Relaxed structures from a DFT study of cleavage through a sheet of Ag on Al sites in the (111) plane of Al (Fm-3m); 3.63 Ag per nm² or 1 per 4 primitive cells of the plane, neutral cell, cut between atomic planes 2.30 Å apart

They can include metastable forms, forms that only their symmetry keeps from distorting, and reference structures, such as a clean host or a free molecule. Many lattices were held, and may come from another functional. Learned potentials proposed many of the starting structures, and made any amorphous part.

A slab (28 Al atoms), relaxed in r2SCAN with the first 4 atoms held:
28
Lattice="5.6401 0 0 2.82 4.8844 0 0 0 26.3" pbc="T T F"
Al 1.411 0.815 13.158
Al 4.231 0.815 13.158
Al 2.821 3.257 13.158
Al 5.641 3.257 13.158
Al 1.411 0.815 6.201
Al 4.231 0.815 6.201
Al 2.821 3.257 6.201
Al 5.641 3.257 6.201
Al 2.821 1.629 8.532
Al 5.641 1.629 8.532
Al 4.231 4.071 8.532
Al 7.051 4.071 8.532
Al 0.001 0 10.837
Al 2.821 0 10.837
Al 1.411 2.443 10.837
Al 4.231 2.443 10.837
Al 2.821 1.629 15.478
Al 5.641 1.629 15.478
Al 4.231 4.071 15.478
Al 7.051 4.071 15.478
Al 0.001 0 17.783
Al 2.821 0 17.783
Al 1.411 2.443 17.783
Al 4.231 2.443 17.783
Al 1.411 0.815 20.114
Al 4.231 0.815 20.114
Al 2.821 3.257 20.114
Al 5.641 3.257 20.114

A slab (1 Ag and 27 Al atoms), relaxed in r2SCAN with the first 4 atoms held:
28
Lattice="5.6401 0 0 2.82 4.8844 0 0 0 26.3" pbc="T T F"
Al 1.408 0.811 13.158
Al 4.228 0.811 13.158
Al 2.818 3.253 13.158
Al 5.638 3.253 13.158
Al 1.408 0.811 6.205
Al 4.228 0.812 6.195
Al 2.819 3.253 6.195
Al 5.638 3.253 6.195
Al 2.819 1.625 8.53
Al 5.638 1.625 8.53
Al 4.229 4.067 8.53
Al 7.049 4.067 8.524
Al 4.228 2.439 10.843
Al 7.048 2.44 10.843
Al 5.639 4.881 10.842
Al 8.458 4.881 10.843
Al 2.815 1.626 15.491
Al 5.638 1.626 15.491
Al 4.226 4.07 15.491
Al 7.046 4.069 15.491
Al 4.226 2.44 17.785
Al 7.047 2.446 17.789
Al 5.643 4.879 17.787
Al 8.452 4.879 17.789
Al 4.222 0.823 20.127
Al 2.82 3.253 20.128
Al 5.625 3.253 20.127
Ag 1.4 0.816 20.194

A periodic cell of the crystal with a sheet of the guest (AgAl27), relaxed in r2SCAN with its height free:
{"group": "R-3m", "cell": {"a": 5.64, "c": 48.464}, "sites": [["Ag", "3a", 0, 0, 0], ["Al", "6c", 0, 0, 0.143], ["Al", "6c", 0, 0, 0.2856], ["Al", "6c", 0, 0, 0.4289], ["Al", "9e", 0, 0.5, 0], ["Al", "18h", 0.0001, 0.5, 0.857], ["Al", "18h", 0.0001, 0.5001, 0.5715], ["Al", "18h", 0.0028, 0.5014, 0.2855]]}
